Relaxed crystal structures

Cu2P2Cl (P21/c), relaxed in r2SCAN+rVV10:
{"group": "P2_1/c", "cell": {"a": 9.501, "b": 4.863, "c": 7.416, "beta": 101.97}, "sites": [["Cu", "4e", 0.2969, 0.4902, 0.4859], ["Cu", "4e", 0.146, 0.6298, 0.7339], ["P", "4e", 0.3588, 0.7889, 0.7349], ["P", "4e", 0.444, 0.1258, 0.5898], ["Cl", "4e", 0.0823, 0.2309, 0.3994]]}

K6PCl3 (R3), relaxed in r2SCAN+rVV10:
{"group": "R3", "cell": {"a": 7.925, "c": 20.885}, "sites": [["P", "3a", 0, 0, 0.157], ["Cl", "3a", 0, 0, 0.3653], ["Cl", "3a", 0, 0, 0.6605], ["Cl", "3a", 0, 0, 0.8663], ["K", "9b", 0.2964, 0.0102, 0.2628], ["K", "9b", 0.708, 0.0087, 0.766]]}

Ba2PCl (Fd-3m), relaxed in r2SCAN+rVV10:
{"group": "Fd-3m", "origin": 2, "cell": {"a": 13.067}, "sites": [["Ba", "32e", 0.2582, 0.2582, 0.2582], ["P", "16d", 0.5, 0.5, 0.5], ["Cl", "16c", 0, 0, 0]]}

Sr2PCl (Fd-3m), relaxed in r2SCAN+rVV10:
{"group": "Fd-3m", "origin": 2, "cell": {"a": 12.377}, "sites": [["Sr", "32e", 0.2601, 0.2601, 0.2601], ["P", "16d", 0.5, 0.5, 0.5], ["Cl", "16c", 0, 0, 0]]}

Ca2PCl (Fd-3m), relaxed in r2SCAN+rVV10:
{"group": "Fd-3m", "origin": 2, "cell": {"a": 11.712}, "sites": [["Ca", "32e", 0.2614, 0.2614, 0.2614], ["P", "16d", 0.5, 0.5, 0.5], ["Cl", "16c", 0, 0, 0]]}

Ca2PCl (C2/c), relaxed in r2SCAN+rVV10:
{"group": "C2/c", "cell": {"a": 11.857, "b": 16.289, "c": 7.22, "beta": 145.42}, "sites": [["P", "4e", 0, 0.057, 0.25], ["P", "4e", 0, 0.3177, 0.25], ["Cl", "4e", 0, 0.5693, 0.25], ["Cl", "4e", 0, 0.8059, 0.25], ["Ca", "8f", 0.2365, 0.0618, 0.2513], ["Ca", "8f", 0.2589, 0.3131, 0.2958]]}

Ca2PCl (I41/amd), relaxed in r2SCAN+rVV10:
{"group": "I4_1/amd", "origin": 1, "cell": {"a": 5.724, "c": 12.028}, "sites": [["P", "4a", 0, 0, 0], ["Cl", "4b", 0, 0, 0.5], ["Ca", "8e", 0, 0, 0.2322]]}

Sr2PCl (I41/amd), relaxed in r2SCAN+rVV10:
{"group": "I4_1/amd", "origin": 1, "cell": {"a": 6.082, "c": 12.611}, "sites": [["P", "4a", 0, 0, 0], ["Cl", "4b", 0, 0, 0.5], ["Sr", "8e", 0, 0, 0.2347]]}
